Relaxed surfaces of FeCo4Pt4 (C2/m)

Miller indices refer to the conventional cell with roughly a = 4.6 Å, b = 8.1 Å, c = 6.4 Å, beta = 88.5°. A slab's termination, or an adsorbate's site, needn't be the most stable one. Unless it was free, the lattice is the bulk crystal's, which may come from another functional.

A (001) slab (8 Co, 2 Fe and 8 Pt atoms, net moment 24.7 μB), relaxed in r2SCAN:
18
Lattice="4.6296 0 0 2.3148 4.0185 0 0 0 24.777" pbc="T T F"
Pt 3.854 1.35 7.132
Pt 1.539 2.668 7.132
Co 1.532 0 7.22
Fe 4.573 0 9.191
Co 2.325 1.195 9.169
Co 4.64 2.823 9.169
Pt 5.391 1.334 11.224
Pt 3.076 2.684 11.224
Co 3.056 0 11.251
Co 1.524 0 13.526
Pt 3.819 1.334 13.553
Pt 6.134 2.684 13.553
Fe 0.007 0 15.586
Co 2.255 1.195 15.608
Co 4.57 2.823 15.608
Co 3.048 0 17.558
Pt 5.356 1.35 17.646
Pt 3.041 2.668 17.646

A (001) slab with O added as an adsorbate (24 Co, 6 Fe, 1 O and 24 Pt atoms, net moment 74.5 μB), relaxed in r2SCAN with the first 27 atoms held:
55
Lattice="6.9443 4.0185 0 -6.9443 4.0185 0 0 0 24.777" pbc="T T F"
Pt -0.776 1.35 5.882
Pt -3.09 2.668 5.882
Pt 1.539 2.668 5.882
Pt -3.09 5.369 5.882
Pt 1.539 5.369 5.882
Pt -0.776 6.687 5.882
Co -5.412 4.019 5.97
Co -0.783 4.019 5.97
Co 3.847 4.019 5.97
Co -4.619 2.823 7.919
Co 0.01 2.823 7.919
Co 4.64 2.823 7.919
Fe -2.371 4.019 7.941
Fe 2.258 4.019 7.941
Fe 6.888 4.019 7.941
Co -4.619 5.214 7.919
Co 0.01 5.214 7.919
Co 4.64 5.214 7.919
Pt 0.761 1.334 9.974
Pt -1.554 2.684 9.974
Pt 3.076 2.684 9.974
Co -3.889 4.019 10.001
Co 0.741 4.019 10.001
Co 5.37 4.019 10.001
Pt -1.554 5.353 9.974
Pt 3.076 5.353 9.974
Pt 0.761 6.703 9.974
Pt -0.808 1.332 12.281
Pt -3.119 2.683 12.313
Pt 1.504 2.678 12.31
Co -5.409 4.019 12.284
Co -0.787 4.019 12.286
Co 3.837 4.019 12.3
Pt -3.119 5.354 12.313
Pt 1.504 5.359 12.31
Pt -0.808 6.705 12.281
Fe 2.286 4.019 14.314
Fe 6.892 4.019 14.318
Co -0.14 2.788 14.351
Co 4.613 2.802 14.376
Co -4.645 2.858 14.366
Fe -2.279 4.019 14.36
Co -4.645 5.179 14.366
Co -0.14 5.249 14.351
Co 4.613 5.235 14.376
Co 0.727 4.019 16.25
Co 5.316 4.019 16.336
Pt 0.666 1.346 16.354
Pt 2.975 2.683 16.366
Co -4.084 4.019 16.446
Pt 2.975 5.354 16.366
Pt 0.666 6.691 16.354
Pt -1.603 2.62 16.527
Pt -1.603 5.417 16.527
O -2.659 4.019 17.607

A (001) slab with O added as an adsorbate (24 Co, 6 Fe, 1 O and 24 Pt atoms, net moment 74.7 μB), relaxed in r2SCAN with the first 27 atoms held:
55
Lattice="6.9443 4.0185 0 -6.9443 4.0185 0 0 0 24.777" pbc="T T F"
Pt -0.776 1.35 5.882
Pt -3.09 2.668 5.882
Pt 1.539 2.668 5.882
Pt -3.09 5.369 5.882
Pt 1.539 5.369 5.882
Pt -0.776 6.687 5.882
Co -5.412 4.019 5.97
Co -0.783 4.019 5.97
Co 3.847 4.019 5.97
Co -4.619 2.823 7.919
Co 0.01 2.823 7.919
Co 4.64 2.823 7.919
Fe -2.371 4.019 7.941
Fe 2.258 4.019 7.941
Fe 6.888 4.019 7.941
Co -4.619 5.214 7.919
Co 0.01 5.214 7.919
Co 4.64 5.214 7.919
Pt 0.761 1.334 9.974
Pt -1.554 2.684 9.974
Pt 3.076 2.684 9.974
Co -3.889 4.019 10.001
Co 0.741 4.019 10.001
Co 5.37 4.019 10.001
Pt -1.554 5.353 9.974
Pt 3.076 5.353 9.974
Pt 0.761 6.703 9.974
Pt -0.803 1.335 12.302
Pt -3.116 2.676 12.31
Pt 1.511 2.683 12.319
Co -5.41 4.011 12.271
Co -0.785 4.016 12.269
Co 3.841 4.023 12.279
Pt -3.119 5.345 12.296
Pt 1.507 5.358 12.31
Pt -0.812 6.702 12.294
Co -0.124 2.844 14.347
Co 4.564 2.822 14.333
Fe 2.33 4.045 14.333
Co -4.653 5.164 14.343
Co -0.076 5.214 14.338
Fe 0.001 8.026 14.312
Co -4.636 2.827 14.39
Fe -2.325 4.008 14.365
Co 4.574 5.233 14.387
Pt 0.708 1.36 16.331
Pt 3.024 2.66 16.346
Co 0.732 4.017 16.278
Co 5.385 3.98 16.291
Co -3.96 4.108 16.442
Pt -1.586 5.395 16.38
Pt 0.718 6.697 16.372
Pt -1.541 2.671 16.528
Pt 3.031 5.279 16.531
O -3.289 2.908 17.633

A (001) slab with O added as an adsorbate (24 Co, 6 Fe, 1 O and 24 Pt atoms, net moment 74.8 μB), relaxed in r2SCAN with the first 27 atoms held:
55
Lattice="6.9443 4.0185 0 -6.9443 4.0185 0 0 0 24.777" pbc="T T F"
Pt -0.776 1.35 5.882
Pt -3.09 2.668 5.882
Pt 1.539 2.668 5.882
Pt -3.09 5.369 5.882
Pt 1.539 5.369 5.882
Pt -0.776 6.687 5.882
Co -5.412 4.019 5.97
Co -0.783 4.019 5.97
Co 3.847 4.019 5.97
Co -4.619 2.823 7.919
Co 0.01 2.823 7.919
Co 4.64 2.823 7.919
Fe -2.371 4.019 7.941
Fe 2.258 4.019 7.941
Fe 6.888 4.019 7.941
Co -4.619 5.214 7.919
Co 0.01 5.214 7.919
Co 4.64 5.214 7.919
Pt 0.761 1.334 9.974
Pt -1.554 2.684 9.974
Pt 3.076 2.684 9.974
Co -3.889 4.019 10.001
Co 0.741 4.019 10.001
Co 5.37 4.019 10.001
Pt -1.554 5.353 9.974
Pt 3.076 5.353 9.974
Pt 0.761 6.703 9.974
Pt -0.798 1.332 12.319
Pt -3.118 2.679 12.306
Pt 1.512 2.686 12.314
Co -5.415 4.014 12.287
Co -0.787 4.022 12.267
Co 3.843 4.022 12.269
Pt -3.125 5.352 12.296
Pt 1.506 5.358 12.295
Pt -0.809 6.704 12.291
Co -0.081 2.85 14.328
Co 4.577 2.862 14.322
Fe -2.337 4.024 14.336
Fe 2.328 4.06 14.332
Co -4.666 2.803 14.383
Co -4.685 5.161 14.352
Co -0.039 5.243 14.357
Co 4.541 5.232 14.376
Fe -0.017 7.998 14.365
Pt 3.038 2.698 16.344
Co 0.705 3.994 16.292
Co 5.358 4.04 16.31
Pt -1.589 5.413 16.342
Pt 0.714 1.393 16.363
Pt -1.576 2.706 16.386
Co -3.852 4.151 16.415
Pt 3.07 5.319 16.522
Pt 0.674 6.692 16.523
O -4.536 2.925 17.605
